Relaxed structures: C2/c Y2SiO5(10-1) on Pnma CaH2(001)

1 cell of Y2SiO5(10-1) on 4 of CaH2(001), with [010] along [1-10]; the film is strained by +3.0% and −3.3% in the plane and +0.5% along its normal. The learned potential PET-MAD placed the film on the substrate, for up to three pairs of terminations. DFT then relaxed up to 6 Å on each side of the interface, with the rest of the substrate held and the rest of the film rigid, and the same atoms of each slab alone.

The interface (48 Ca, 96 H, 80 O, 16 Si and 32 Y atoms), relaxed in r2SCAN+rVV10:
272
Lattice="3.5428 5.8846 0 -10.6285 5.8846 0 0 0 53.76" pbc="T T F"
H -4.431 3.159 6.844
H -0.889 3.159 6.844
H -7.974 9.043 6.844
H -4.431 9.043 6.844
Ca -6.199 4.405 7.331
Ca -2.656 4.405 7.331
Ca 0.887 4.405 7.331
H -9.746 6.64 7.303
H -6.203 6.64 7.303
H -2.66 6.64 7.303
H 0.883 6.64 7.303
Ca -6.199 10.289 7.331
H -7.972 5.096 8.463
H -4.429 5.096 8.463
H -0.886 5.095 8.463
H 2.657 5.096 8.463
Ca -0.887 1.442 8.572
Ca -7.973 7.327 8.572
Ca -4.43 7.327 8.572
Ca -0.887 7.327 8.572
H -2.66 3.072 9.17
H 0.883 3.072 9.17
H -6.203 8.957 9.17
H -2.66 8.957 9.17
H -9.742 6.021 10.082
H -6.199 6.021 10.082
H -2.656 6.021 10.082
H 0.887 6.021 10.082
Ca -4.429 4.358 10.538
Ca -0.886 4.358 10.538
Ca -7.972 10.242 10.538
Ca -4.429 10.242 10.538
H -0.886 2.085 10.779
H -7.971 7.969 10.779
H -4.428 7.969 10.779
H -0.886 7.969 10.779
H -6.2 3.787 11.733
H -2.657 3.787 11.733
H 0.886 3.787 11.733
H -6.2 9.672 11.733
Ca -2.657 1.533 12.006
Ca 0.886 1.533 12.006
Ca -6.2 7.417 12.006
Ca -2.657 7.417 12.006
H -7.971 5.726 12.435
H -4.428 5.726 12.435
H -0.886 5.726 12.435
H 2.657 5.726 12.435
H -4.428 2.784 13.439
H -0.886 2.784 13.439
H -7.971 8.668 13.439
H -4.428 8.668 13.439
Ca -6.2 4.475 13.869
Ca -2.657 4.475 13.869
Ca 0.886 4.475 13.869
Ca -6.2 10.36 13.869
H -9.743 6.73 14.141
H -6.2 6.73 14.141
H -2.657 6.73 14.141
H 0.886 6.73 14.141
H -7.971 5.04 15.115
H -4.429 5.04 15.115
H -0.886 5.039 15.115
H 2.657 5.039 15.115
Ca -0.886 1.41 15.387
Ca -7.971 7.294 15.387
Ca -4.428 7.294 15.387
Ca -0.886 7.294 15.387
H -2.657 3.101 15.816
H 0.886 3.101 15.816
H -6.2 8.985 15.816
H -2.657 8.985 15.816
H -9.743 6.043 16.821
H -6.2 6.043 16.821
H -2.657 6.043 16.821
H 0.886 6.043 16.821
Ca -4.428 4.352 17.25
Ca -0.886 4.352 17.25
Ca -7.971 10.237 17.25
Ca -4.428 10.237 17.25
H -0.886 2.097 17.523
H -7.971 7.982 17.523
H -4.429 7.982 17.523
H -0.886 7.982 17.523
H -6.2 3.787 18.497
H -2.657 3.787 18.497
H 0.886 3.787 18.497
H -6.2 9.672 18.497
Ca -2.657 1.533 18.769
Ca 0.886 1.533 18.769
Ca -6.2 7.417 18.769
Ca -2.657 7.417 18.769
H -7.971 5.726 19.198
H -4.428 5.726 19.198
H -0.886 5.726 19.198
H 2.657 5.726 19.198
H -4.428 2.784 20.202
H -0.886 2.784 20.202
H -7.971 8.668 20.202
H -4.428 8.668 20.202
Ca -6.2 4.475 20.632
Ca -2.657 4.475 20.632
Ca 0.886 4.475 20.632
Ca -6.2 10.36 20.632
H -6.19 6.724 20.88
H -2.636 6.72 20.909
H 0.876 6.718 20.905
H -9.754 6.757 20.883
H -7.967 5.036 21.78
H -4.426 5.037 21.843
H -0.864 4.972 21.948
H 2.629 5.035 21.892
Ca -0.924 1.443 22.15
Ca -7.926 7.281 22.113
Ca -4.434 7.251 22.105
Ca -0.871 7.261 22.177
H -2.752 3.106 22.546
H -6.195 9.055 22.531
H -2.639 8.954 22.589
H 0.968 2.961 22.724
H -9.72 6.085 23.284
H -6.307 5.869 23.513
H -2.624 6.034 23.585
H 0.914 6.057 23.649
Ca -4.467 10.118 23.804
Ca -4.421 4.295 23.92
H -4.533 7.978 24.142
Ca -7.903 10.305 24.052
Ca -0.861 4.483 24.21
H -1.031 2.269 24.333
H -0.867 7.925 24.337
H -7.642 7.972 24.355
Ca 0.961 1.664 25.016
H 0.956 3.804 25.147
H -6.307 4.038 25.288
Ca -2.831 7.559 25.413
H -9.08 5.12 25.543
H -2.67 3.887 25.587
H -4.372 5.754 25.568
H 2.936 6.082 25.584
Ca -2.612 1.458 25.87
Ca -6.499 6.49 25.955
H -0.438 5.553 26.408
H -5.253 8.314 26.606
O -4.483 2.504 27.049
O -8.63 7.17 27.057
Y -3.846 4.654 27.416
O -8.161 9.822 27.451
Y -6.72 11.414 27.492
O -2.949 6.708 27.556
O 2.046 6.697 27.917
O -5.637 5.739 27.962
Si -1.752 7.621 28.23
Si -8.392 8.364 28.151
Y 0.569 4.973 28.547
Y -4.772 7.832 28.692
O 0.873 2.757 28.991
O -0.774 6.713 29.108
O -7.096 8.051 29.073
O -2.649 8.63 29.122
O -1.437 3.925 29.491
O -4.84 9.998 29.503
O -3.994 4.349 29.638
O -10.058 6.029 29.661
Y -0.968 1.695 29.889
Y -6.155 4.838 29.941
Si -2.688 4.055 30.527
O 1.255 5.695 30.534
Si -9.138 5.084 30.57
O -5.185 6.879 30.605
O -2.797 2.613 31.313
O -7.933 5.886 31.348
Y -0.691 6.647 31.314
Y -7.021 8.014 31.301
O -2.43 5.19 31.656
O -6.482 10.174 31.666
O 1.681 2.925 32.061
O -2.361 7.897 32.062
O -0.468 1.32 32.343
O -5.581 4.66 32.357
Y 2.15 5.114 32.451
Y -4.128 6.481 32.465
Si 0.703 2.181 33.119
Si -5.745 3.222 33.128
O 0.324 6.269 33.193
O -6.114 7.401 33.194
Y -2.286 2.539 33.696
Y -7.541 5.544 33.705
O -0.124 3.304 33.929
O -3.625 9.191 33.907
O -4.498 2.988 34.124
O -9.069 7.152 34.133
O 2.215 4.814 34.716
O -3.846 6.531 34.708
O -2.161 4.495 34.917
O -5.744 10.382 34.942
Y 0.001 5.26 35.146
Y -5.373 8.145 35.136
O -2.613 1.529 35.647
O -6.8 6.29 35.645
Si -2.989 5.62 35.723
Si -7.17 10.463 35.717
Y -4.393 2.704 36.375
Y -8.768 7.149 36.39
O -1.801 6.486 36.476
O -7.348 9.009 36.461
O -3.938 4.896 36.829
O -6.999 11.601 36.862
O 0.213 2.609 37.078
O -2.847 9.317 37.104
Y -1.56 1.179 37.546
O 0.563 5.204 37.475
O -4.984 7.728 37.461
Y -5.934 5.625 37.556
Si 0.388 3.749 38.221
Si -3.793 8.593 38.212
O -3.524 2.044 38.287
O -7.714 6.796 38.286
Y -1.408 6.071 38.798
Y -6.781 8.951 38.789
O -1.035 3.833 39
O -4.619 9.716 39.022
O 1.635 3.515 39.217
O -2.936 7.68 39.226
O -1.255 1.174 39.801
O -5.823 5.341 39.809
O -3.154 5.025 40.035
O -6.656 10.907 40.011
Y -2.782 2.788 40.229
Y -8.037 5.787 40.239
O -0.667 6.817 40.739
O -7.108 7.941 40.74
Si -0.399 0.263 40.816
Si -4.58 5.106 40.81
Y 1.74 3.231 41.468
Y -2.634 7.677 41.483
O -4.758 3.652 41.554
O -9.839 7.014 41.569
O 2.196 5.424 41.909
O -4.412 6.259 41.929
O -0.249 4.073 42.295
O -4.365 8.954 42.31
O -2.405 2.521 42.569
O -7.611 5.691 42.558
Y 0.274 6.234 42.704
Y -6.092 7.489 42.69
Si -1.188 3.296 43.355
Si -7.656 4.264 43.365
O -1.576 7.341 43.357
O -8.021 8.46 43.368
Y -4.122 3.655 43.971
Y -9.466 6.53 43.962
O -0.339 2.238 44.206
O -6.278 4.142 44.175
O -1.892 4.268 44.449
O -5.295 10.257 44.48
O 2.898 5.442 44.905
O -4.013 5.703 44.921
O 0.301 6.124 44.972
O -5.946 7.523 44.953
Y -1.932 6.56 45.295
Y -7.475 9.124 45.315
O -4.769 2.729 45.855
Si 1.621 5.789 45.891
Si -4.945 6.635 45.9
O -8.94 7.496 45.857
Y -0.08 2.591 46.335
Y -6.497 3.8 46.318
O -3.792 7.639 46.522
O 1.348 4.3 46.561
O -1.53 1.103 46.889
O -5.787 5.734 46.931

The strained slab of C2/c Y2SiO5(10-1) alone (80 O, 16 Si and 32 Y atoms), relaxed in r2SCAN+rVV10:
128
Lattice="3.5428 5.8846 0 -10.6285 5.8846 0 0 0 33.6" pbc="T T F"
O -4.505 2.636 6.864
O -8.793 7.206 6.88
O -2.951 6.601 7.217
O -8.091 9.884 7.183
Y -3.726 4.53 7.492
Y -10.176 5.678 7.454
O -1.333 0.805 7.886
O -5.49 5.599 7.9
Si -1.816 7.601 7.868
Si -8.396 8.413 7.865
Y 0.733 5.113 8.406
Y -4.837 7.653 8.439
O 0.947 2.914 8.831
O -0.81 6.7 8.802
O -7.086 8.052 8.789
O -2.769 8.514 8.848
O -1.567 3.948 9.186
O -4.925 10.003 9.204
O -4.075 4.187 9.632
O -9.971 6.137 9.577
Y -0.851 1.808 9.76
Y -6.199 4.696 9.751
Si -2.671 4.049 10.384
O 1.264 5.745 10.37
O -5.176 6.885 10.389
Si -5.58 10.927 10.376
Y -7.038 7.968 11.047
Y -0.672 6.716 11.063
O -2.675 2.619 11.181
O -7.883 5.782 11.159
O -2.378 5.232 11.441
O -6.499 10.123 11.433
O 1.674 2.91 11.842
O -2.355 7.933 11.831
O -0.448 1.298 12.169
O -5.558 4.672 12.191
Y 2.155 5.108 12.27
Y -4.131 6.491 12.264
Si 0.713 2.181 12.925
Si -5.735 3.222 12.933
O 0.335 6.269 12.999
O -6.104 7.401 13
Y -2.276 2.539 13.502
Y -7.531 5.544 13.51
O -0.113 3.304 13.734
O -3.615 9.191 13.713
O -4.488 2.988 13.93
O -9.059 7.152 13.938
O 2.225 4.814 14.521
O -3.835 6.531 14.514
O -2.151 4.495 14.723
O -5.734 10.382 14.747
Y -5.363 8.145 14.942
Y 0.011 5.26 14.951
O -2.603 1.529 15.452
Si -2.979 5.62 15.529
O -6.79 6.289 15.451
Si -7.16 10.463 15.523
Y -4.383 2.704 16.18
Y -8.757 7.149 16.196
O -1.79 6.486 16.282
O -7.338 9.009 16.267
O -3.928 4.896 16.635
O -6.989 11.601 16.668
O 0.223 2.609 16.884
O -2.837 9.317 16.91
O 0.573 5.204 17.281
O -4.973 7.728 17.267
Y -1.55 1.179 17.351
Y -5.924 5.625 17.362
Si 0.399 3.749 18.027
Si -3.782 8.593 18.018
O -3.514 2.044 18.093
O -7.704 6.796 18.092
Y -1.398 6.071 18.604
Y -6.771 8.951 18.595
O -1.025 3.833 18.806
O -4.609 9.716 18.828
O 1.646 3.515 19.023
O -2.926 7.68 19.031
O -1.245 1.174 19.607
O -5.813 5.341 19.614
O -3.144 5.025 19.841
O -6.646 10.907 19.816
Y -2.772 2.788 20.035
Y -8.027 5.787 20.044
O -0.656 6.817 20.544
O -7.098 7.941 20.546
Si -0.389 0.263 20.622
Si -4.57 5.106 20.616
Y 1.751 3.231 21.274
Y -2.624 7.677 21.289
O -4.747 3.652 21.36
O -9.829 7.014 21.375
O 2.206 5.424 21.715
O -4.402 6.259 21.735
O -0.238 4.073 22.101
O -4.355 8.954 22.116
O -2.395 2.521 22.375
O -7.601 5.691 22.363
Y 0.284 6.234 22.51
Y -6.082 7.489 22.496
Si -1.177 3.295 23.161
Si -7.646 4.264 23.171
O -1.566 7.341 23.163
O -8.011 8.46 23.174
Y -4.112 3.655 23.777
Y -9.456 6.53 23.768
O -0.328 2.238 24.012
O -6.268 4.141 23.98
O -1.881 4.268 24.254
O -5.285 10.257 24.286
O 2.908 5.442 24.71
O -4.003 5.703 24.727
O 0.312 6.124 24.778
O -5.936 7.523 24.758
Y -1.922 6.56 25.1
Y -7.465 9.123 25.12
O -4.759 2.729 25.661
Si 1.632 5.789 25.697
Si -4.934 6.634 25.706
O -8.929 7.496 25.663
Y -0.07 2.59 26.14
Y -6.486 3.8 26.123
O -3.782 7.639 26.328
O 1.358 4.3 26.366
O -1.52 1.103 26.694
O -5.776 5.734 26.737

The interface (48 Ca, 96 H, 80 O, 16 Si and 32 Y atoms), relaxed in r2SCAN+rVV10:
272
Lattice="3.5428 5.8846 0 -10.6285 5.8846 0 0 0 53.76" pbc="T T F"
H -4.431 3.159 6.924
H -0.889 3.159 6.924
H -7.974 9.043 6.924
H -4.431 9.043 6.924
Ca -6.199 4.405 7.411
Ca -2.656 4.405 7.411
Ca 0.887 4.405 7.411
H -9.746 6.64 7.383
H -6.203 6.64 7.383
H -2.66 6.64 7.383
H 0.883 6.64 7.383
Ca -6.199 10.289 7.411
H -7.972 5.096 8.543
H -4.429 5.096 8.543
H -0.886 5.095 8.543
H 2.657 5.096 8.543
Ca -0.887 1.442 8.652
Ca -7.973 7.327 8.652
Ca -4.43 7.327 8.652
Ca -0.887 7.327 8.652
H -2.66 3.072 9.25
H 0.883 3.072 9.25
H -6.203 8.957 9.25
H -2.66 8.957 9.25
H -9.742 6.021 10.162
H -6.199 6.021 10.162
H -2.656 6.021 10.162
H 0.887 6.021 10.162
Ca -4.429 4.358 10.618
Ca -0.886 4.358 10.618
Ca -7.972 10.242 10.618
Ca -4.429 10.242 10.618
H -0.886 2.085 10.859
H -7.971 7.969 10.859
H -4.428 7.969 10.859
H -0.886 7.969 10.859
H -6.2 3.787 11.813
H -2.657 3.787 11.813
H 0.886 3.787 11.813
H -6.2 9.672 11.813
Ca -2.657 1.533 12.086
Ca 0.886 1.533 12.086
Ca -6.2 7.417 12.086
Ca -2.657 7.417 12.086
H -7.971 5.726 12.515
H -4.428 5.726 12.515
H -0.886 5.726 12.515
H 2.657 5.726 12.515
H -4.428 2.784 13.519
H -0.886 2.784 13.519
H -7.971 8.668 13.519
H -4.428 8.668 13.519
Ca -6.2 4.475 13.949
Ca -2.657 4.475 13.949
Ca 0.886 4.475 13.949
Ca -6.2 10.36 13.949
H -9.743 6.73 14.221
H -6.2 6.73 14.221
H -2.657 6.73 14.221
H 0.886 6.73 14.221
H -7.971 5.04 15.195
H -4.429 5.04 15.195
H -0.886 5.039 15.195
H 2.657 5.039 15.195
Ca -0.886 1.41 15.467
Ca -7.971 7.294 15.467
Ca -4.428 7.294 15.467
Ca -0.886 7.294 15.467
H -2.657 3.101 15.896
H 0.886 3.101 15.896
H -6.2 8.985 15.896
H -2.657 8.985 15.896
H -9.743 6.043 16.901
H -6.2 6.043 16.901
H -2.657 6.043 16.901
H 0.886 6.043 16.901
Ca -4.428 4.352 17.33
Ca -0.886 4.352 17.33
Ca -7.971 10.237 17.33
Ca -4.428 10.237 17.33
H -0.886 2.097 17.602
H -7.971 7.982 17.602
H -4.429 7.982 17.602
H -0.886 7.982 17.602
H -6.2 3.787 18.577
H -2.657 3.787 18.577
H 0.886 3.787 18.577
H -6.2 9.672 18.577
Ca -2.657 1.533 18.849
Ca 0.886 1.533 18.849
Ca -6.2 7.417 18.849
Ca -2.657 7.417 18.849
H -7.971 5.726 19.278
H -4.428 5.726 19.278
H -0.886 5.726 19.278
H 2.657 5.726 19.278
H -4.428 2.784 20.283
H -0.886 2.784 20.283
H -7.971 8.668 20.283
H -4.428 8.668 20.283
Ca -6.2 4.475 20.712
Ca -2.657 4.475 20.712
Ca 0.886 4.475 20.712
Ca -6.2 10.36 20.712
H 0.865 6.715 20.945
H -9.729 6.733 20.965
H -6.189 6.75 20.976
H -2.668 6.728 20.977
H 2.666 5.008 21.937
H -7.951 5.086 21.916
H -4.433 5.015 21.967
H -0.912 4.993 21.96
Ca -0.915 1.388 22.147
Ca -7.944 7.332 22.213
Ca -0.892 7.27 22.201
Ca -4.427 7.287 22.25
H -2.672 3.111 22.634
H 0.854 2.988 22.712
H -6.169 9.039 22.693
H -2.666 8.98 22.678
H 0.849 5.925 23.451
H -9.713 6.061 23.535
H -6.092 6.15 23.62
H -2.755 6.056 23.637
Ca -7.891 4.443 24.026
Ca -1 4.243 24.125
Ca -7.882 10.315 24.107
Ca -4.372 4.368 24.155
H -1.085 1.956 24.282
H -0.835 7.983 24.291
H -7.879 8.133 24.39
H -4.401 8.107 24.374
H 0.936 4.005 25.197
Ca 0.809 1.632 25.28
H -6.183 4.011 25.283
H -2.714 3.414 25.527
Ca 0.698 6.816 25.522
Ca -2.595 7.637 25.522
H -7.723 5.99 25.632
Ca -6.11 7.581 25.649
H -6.017 9.916 25.606
H -1.261 5.794 25.759
H 2.636 5.801 26.114
H -4.18 6.127 26.37
O -0.481 2.945 27.085
O -4.73 2.786 27.239
O -9.273 6.957 27.36
O -3.856 8.845 27.538
Y -2.568 3.178 27.71
Y -7.834 5.369 27.677
O 0.661 6.811 27.872
O -6.42 7.166 27.881
Si 0.573 2.271 28.113
Si -2.386 9 28.258
Y 2.242 5.466 28.49
Y -4.377 6.687 28.631
O 1.651 3.296 28.77
O -5.803 4.638 28.846
O -2.644 5.105 29.122
O -0.321 1.5 29.214
O -6.427 10.373 29.287
O -2.488 7.899 29.448
Y -0.674 6.644 29.737
Y -7.136 8.172 29.752
O -8.024 6.102 29.939
O -2.988 2.695 29.987
Si -2.768 4.227 30.524
O 1.21 5.808 30.509
O -5.345 7.048 30.522
Si -9.229 5.185 30.578
Y -6.258 4.865 31.136
Y -1.007 1.887 31.196
O -1.29 4.206 31.188
O -4.855 9.933 31.366
O -3.96 4.65 31.497
O -10.17 6.015 31.568
O -1.076 6.755 32.074
O -7.195 8.42 32.064
O 0.779 2.884 32.354
O -2.777 8.816 32.376
Y 0.433 5.11 32.526
Y -4.94 7.995 32.536
O -1.683 1.081 33.036
O -5.869 5.842 33.037
Si -1.95 7.635 33.114
Si -8.398 8.677 33.107
Y -4.09 4.667 33.765
Y -10.344 6.106 33.78
O 2.408 4.246 33.851
O -3.139 6.769 33.866
O -1.001 8.359 34.22
O -8.569 7.539 34.253
O -2.092 3.938 34.495
O -5.152 10.646 34.469
Y -2.549 1.746 34.947
O 0.044 5.527 34.851
Y -6.923 6.192 34.936
O -5.502 8.052 34.865
Si -1.147 4.663 35.603
Si -5.328 9.506 35.611
O -0.769 0.574 35.677
O -4.959 5.327 35.678
Y 1.842 4.304 36.179
Y -3.532 7.184 36.188
O -0.321 3.539 36.412
O -3.905 9.422 36.391
O -2.003 5.576 36.616
O -6.575 9.74 36.608
O -2.659 2.03 37.199
O -7.227 6.197 37.191
O -8.912 8.233 37.401
O -1.786 8.231 37.425
Y -0.445 1.583 37.629
Y -5.7 4.583 37.62
O 2.169 5.315 38.13
O -4.273 6.439 38.129
Si -3.902 2.265 38.2
Si -8.084 7.108 38.207
O -3.725 3.719 38.945
Y -2.305 5.579 38.873
Y -6.68 10.024 38.858
O -9.272 6.242 38.959
O -0.531 7.011 39.346
O -7.135 7.832 39.313
O -0.657 4.234 39.562
O -4.683 9.296 39.588
O -6.089 5 39.944
O -1.007 1.64 39.959
Y 1.116 5.665 40.029
Y -5.139 7.103 40.04
Si -0.833 3.094 40.705
Si -7.28 4.135 40.696
O -3.359 5.932 40.77
O -7.549 10.684 40.771
Y -4.292 3.777 41.273
Y -9.665 6.657 41.281
O 0.591 3.01 41.484
O -2.911 8.896 41.505
O -2.059 3.354 41.723
O -8.136 5.035 41.73
O 0.901 5.703 42.246
O -5.242 7.232 42.259
O -7.904 7.665 42.493
O -0.835 7.709 42.461
Y 2.369 4.028 42.677
Y -2.986 6.917 42.682
Si 0.003 6.574 43.243
Si -6.461 7.582 43.233
O -4.002 4.708 43.282
O -10.386 6.011 43.282
O -6.244 9.091 43.842
O -1.189 5.655 43.91
Y -2.147 3.565 44.033
Y -8.403 5.08 44.062
O 0.87 7.267 44.435
O -6.637 6.569 44.502
O 1.928 4.356 44.844
O -3.531 7.074 44.846
O -6.808 3.852 45.119
Y -0.639 0.57 45.19
O -0.293 2.836 45.173
Y -4.892 5.179 45.163
O -2.955 4.501 45.87
O -6.127 11.061 45.86
Si 0.853 3.726 45.972
Si -3.511 8.331 45.955
Y -1.528 6.093 46.133
Y -6.822 9.012 46.065
O 0.24 5.029 46.699
O -4.94 8.208 46.688
O -2.191 8.019 46.831
O -8.811 8.651 46.835

The strained slab of C2/c Y2SiO5(10-1) alone (80 O, 16 Si and 32 Y atoms), relaxed in r2SCAN+rVV10:
128
Lattice="3.5428 5.8846 0 -10.6285 5.8846 0 0 0 33.6" pbc="T T F"
O -0.401 3.204 6.923
O -3.501 9.685 6.905
O -4.296 3.587 7.03
O -9.436 6.833 7.013
Y -2.407 2.809 7.638
Y -7.69 5.744 7.564
Si 0.556 2.221 7.769
Si -5.72 3.489 7.774
O 0.456 6.65 7.86
O -6.253 7.321 7.853
Y 2.034 5.356 8.523
O 1.7 3.097 8.59
Y -4.323 6.638 8.55
O -2.417 7.972 8.62
O -0.523 1.56 8.87
O -5.683 4.754 8.868
O -2.577 5.242 9.203
O -6.549 10.45 9.262
Y -0.812 6.739 9.652
Y -7.05 8.26 9.683
O -8.021 6.17 9.803
O -2.978 2.72 9.87
O 1.161 5.806 10.431
O -5.213 7.106 10.434
Si -2.76 4.233 10.475
Si -9.222 5.25 10.458
Y -0.965 1.898 11.037
Y -6.237 4.907 11.03
O -1.322 4.146 11.223
O -4.852 9.985 11.235
O -3.982 4.592 11.445
O -10.121 6.115 11.462
O -1.086 6.783 11.978
O -7.163 8.452 11.991
O 0.813 2.928 12.226
O -2.768 8.819 12.211
Y 0.441 5.153 12.43
Y -4.932 8.039 12.439
O -1.675 1.125 12.939
O -5.861 5.886 12.94
Si -1.942 7.679 13.017
Si -8.39 8.72 13.01
Y -4.081 4.71 13.668
Y -10.335 6.149 13.683
O 2.416 4.289 13.754
O -3.131 6.812 13.769
O -4.536 2.518 14.123
O -8.561 7.582 14.156
O -2.084 3.982 14.398
O -5.144 10.69 14.372
Y -2.541 1.789 14.85
O 0.052 5.57 14.754
Y -6.914 6.235 14.839
O -5.494 8.095 14.768
Si -1.139 4.706 15.506
Si -5.32 9.55 15.514
O -0.761 0.618 15.58
O -4.951 5.37 15.581
Y 1.85 4.347 16.082
Y -3.524 7.228 16.091
O -0.313 3.582 16.315
O -3.897 9.466 16.294
O -1.995 5.619 16.519
O -6.567 9.783 16.511
O -2.651 2.073 17.102
O -7.219 6.24 17.094
O -8.904 8.276 17.304
O -1.778 8.274 17.328
Y -0.437 1.627 17.532
Y -5.692 4.626 17.523
O 2.177 5.358 18.033
O -4.265 6.482 18.032
Si -3.894 2.308 18.103
Si -8.076 7.151 18.11
O -3.717 3.762 18.848
Y -2.297 5.622 18.776
Y -6.672 10.068 18.761
O -9.264 6.285 18.863
O -0.523 7.055 19.249
O -7.127 7.875 19.216
O -0.649 4.278 19.465
O -4.675 9.339 19.491
O -6.081 5.043 19.848
O -0.999 1.683 19.862
Y 1.124 5.708 19.932
Y -5.131 7.147 19.943
Si -0.825 3.138 20.608
Si -7.272 4.179 20.599
O -3.351 5.975 20.673
O -7.541 10.728 20.674
Y -4.284 3.82 21.176
Y -9.657 6.7 21.184
O 0.599 3.053 21.387
O -2.903 8.94 21.408
O -2.051 3.398 21.626
O -8.128 5.079 21.633
O 0.909 5.746 22.149
O -5.233 7.275 22.162
O -7.896 7.709 22.396
O -0.827 7.752 22.363
Y 2.377 4.072 22.58
Y -2.978 6.96 22.585
Si 0.011 6.618 23.146
Si -6.453 7.625 23.136
O -3.994 4.751 23.185
O -10.378 6.054 23.185
O -6.236 9.134 23.745
O -1.181 5.698 23.814
Y -2.139 3.609 23.936
Y -8.395 5.123 23.966
O 0.878 7.31 24.338
O -6.629 6.612 24.405
O 1.936 4.399 24.747
O -3.523 7.117 24.749
O -6.799 3.895 25.022
Y -0.631 0.613 25.093
O -0.285 2.879 25.076
Y -4.884 5.222 25.067
O -2.947 4.544 25.773
O -6.119 11.104 25.763
Si 0.861 3.769 25.875
Si -3.503 8.374 25.858
Y -1.52 6.136 26.036
Y -6.814 9.056 25.968
O 0.248 5.073 26.602
O -4.932 8.251 26.591
O -2.183 8.062 26.734
O -8.803 8.694 26.738
